Relaxed surfaces of Ti3TaIn2 (P4/mmm)

Miller indices refer to the conventional cell with roughly a = 3.3 Å, c = 10.2 Å. A slab's termination, or an adsorbate's site, needn't be the most stable one. Unless it was free, the lattice is the bulk crystal's, which may come from another functional.

A (110) slab (8 In, 4 Ta and 12 Ti atoms), relaxed in r2SCAN with the first 12 atoms held:
24
Lattice="4.6843 0 0 0 10.1299 0 0 0 21.9265" pbc="T T F"
In 0 1.825 6.029
In 0 8.305 6.029
Ti 2.342 3.585 6.192
Ti 2.342 6.545 6.192
Ta 0 5.065 6.306
Ti 2.342 0 6.394
Ti 0 0 8.542
In 2.342 1.802 8.542
Ti 0 3.565 8.542
Ta 2.342 5.065 8.542
Ti 0 6.565 8.542
In 2.342 8.328 8.542
In 0 1.851 10.849
In 0 8.279 10.849
Ti 2.342 0 10.914
Ti 2.342 3.568 10.911
Ta 0 5.065 10.873
Ti 2.342 6.562 10.911
Ti 0 0 12.98
Ta 2.342 5.065 13.14
Ti 0 3.587 13.236
Ti 0 6.543 13.236
In 2.342 1.823 13.4
In 2.342 8.307 13.4

A (110) slab with Cl added as an adsorbate (1 Cl, 16 In, 8 Ta and 24 Ti atoms), relaxed in r2SCAN with the first 24 atoms held:
49
Lattice="9.3687 0 0 0 10.1299 0 0 0 21.9265" pbc="T T F"
In 0 1.825 6.029
In 4.684 1.825 6.029
In 0 8.305 6.029
In 4.684 8.305 6.029
Ti 2.342 3.585 6.192
Ti 7.026 3.585 6.192
Ti 2.342 6.545 6.192
Ti 7.026 6.545 6.192
Ta 0 5.065 6.306
Ta 4.684 5.065 6.306
Ti 2.342 0 6.394
Ti 7.026 0 6.394
Ti 0 0 8.542
Ti 4.684 0 8.542
In 2.342 1.802 8.542
In 7.026 1.802 8.542
Ti 0 3.565 8.542
Ti 4.684 3.565 8.542
Ta 2.342 5.065 8.542
Ta 7.026 5.065 8.542
Ti 0 6.565 8.542
Ti 4.684 6.565 8.542
In 2.342 8.328 8.542
In 7.026 8.328 8.542
In 0.001 1.825 10.804
In 0.001 8.305 10.803
Ti 2.372 0 10.897
Ti 6.998 0 10.893
In 4.684 1.87 10.863
Ti 2.346 3.573 10.925
Ti 7.023 3.571 10.924
Ta 0 5.065 10.906
Ta 4.686 5.065 10.881
Ti 2.347 6.557 10.925
Ti 7.023 6.56 10.924
In 4.684 8.26 10.863
Ti 0.012 0 12.965
Ti 4.676 0 12.97
Ta 7.078 5.065 13.149
Ti -0.001 3.379 13.209
Ta 2.295 5.065 13.152
Ti 9.368 6.75 13.207
Ti 4.686 3.652 13.271
Ti 4.686 6.478 13.27
In 2.382 1.798 13.408
In 6.993 1.789 13.406
In 2.382 8.332 13.408
In 6.993 8.341 13.407
Cl 0.019 5.065 14.967

A (110) slab with OH added as an adsorbate (1 H, 16 In, 1 O, 8 Ta and 24 Ti atoms), relaxed in r2SCAN with the first 24 atoms held:
50
Lattice="9.3687 0 0 0 10.1299 0 0 0 21.9265" pbc="T T F"
In 0 1.825 6.029
In 4.684 1.825 6.029
In 0 8.305 6.029
In 4.684 8.305 6.029
Ti 2.342 3.585 6.192
Ti 7.026 3.585 6.192
Ti 2.342 6.545 6.192
Ti 7.026 6.545 6.192
Ta 0 5.065 6.306
Ta 4.684 5.065 6.306
Ti 2.342 0 6.394
Ti 7.026 0 6.394
Ti 0 0 8.542
Ti 4.684 0 8.542
In 2.342 1.802 8.542
In 7.026 1.802 8.542
Ti 0 3.565 8.542
Ti 4.684 3.565 8.542
Ta 2.342 5.065 8.542
Ta 7.026 5.065 8.542
Ti 0 6.565 8.542
Ti 4.684 6.565 8.542
In 2.342 8.328 8.542
In 7.026 8.328 8.542
In 4.69 1.854 10.837
In 4.69 8.276 10.837
Ti 2.346 0 10.889
Ti 7.029 0 10.896
In 0.007 1.854 10.864
Ti 2.34 3.561 10.902
Ti 7.042 3.558 10.915
Ta -0.001 5.065 10.904
Ta 4.695 5.065 10.884
Ti 2.34 6.569 10.901
Ti 7.041 6.573 10.915
In 0.007 8.275 10.865
Ti 4.69 0 12.949
Ti 0.059 0 12.992
Ta 2.497 5.066 13.086
Ta 6.974 5.065 13.123
Ti 4.735 3.539 13.246
Ti 4.735 6.591 13.245
Ti 9.324 3.591 13.281
Ti 9.324 6.537 13.283
In 2.363 1.827 13.367
In 7.058 1.783 13.422
In 2.362 8.303 13.366
In 7.059 8.347 13.423
O 0.811 5.063 14.49
H 0.874 5.058 15.451

A (110) slab with OH added as an adsorbate (1 H, 16 In, 1 O, 8 Ta and 24 Ti atoms), relaxed in r2SCAN with the first 24 atoms held:
50
Lattice="9.3687 0 0 0 10.1299 0 0 0 21.9265" pbc="T T F"
In 0 1.825 6.029
In 4.684 1.825 6.029
In 0 8.305 6.029
In 4.684 8.305 6.029
Ti 2.342 3.585 6.192
Ti 7.026 3.585 6.192
Ti 2.342 6.545 6.192
Ti 7.026 6.545 6.192
Ta 0 5.065 6.306
Ta 4.684 5.065 6.306
Ti 2.342 0 6.394
Ti 7.026 0 6.394
Ti 0 0 8.542
Ti 4.684 0 8.542
In 2.342 1.802 8.542
In 7.026 1.802 8.542
Ti 0 3.565 8.542
Ti 4.684 3.565 8.542
Ta 2.342 5.065 8.542
Ta 7.026 5.065 8.542
Ti 0 6.565 8.542
Ti 4.684 6.565 8.542
In 2.342 8.328 8.542
In 7.026 8.328 8.542
In 0 1.827 10.815
In 0 8.303 10.815
Ti 2.366 0 10.91
Ti 7.002 0 10.91
In 4.684 1.87 10.864
Ti 2.342 3.569 10.922
Ti 7.026 3.569 10.922
Ta 0 5.065 10.894
Ta 4.684 5.065 10.879
Ti 2.342 6.561 10.923
Ti 7.026 6.561 10.923
In 4.684 8.26 10.863
Ti 0 -0.001 12.983
Ti 4.684 10.128 12.969
Ta 2.321 5.065 13.118
Ta 7.048 5.065 13.118
Ti 0 3.43 13.216
Ti 0 6.7 13.216
Ti 4.684 3.652 13.278
Ti 4.684 6.478 13.277
In 2.368 1.81 13.417
In 7 1.81 13.417
In 2.368 8.319 13.418
In 7.001 8.319 13.418
O 0 5.065 14.457
H 0 5.067 15.423
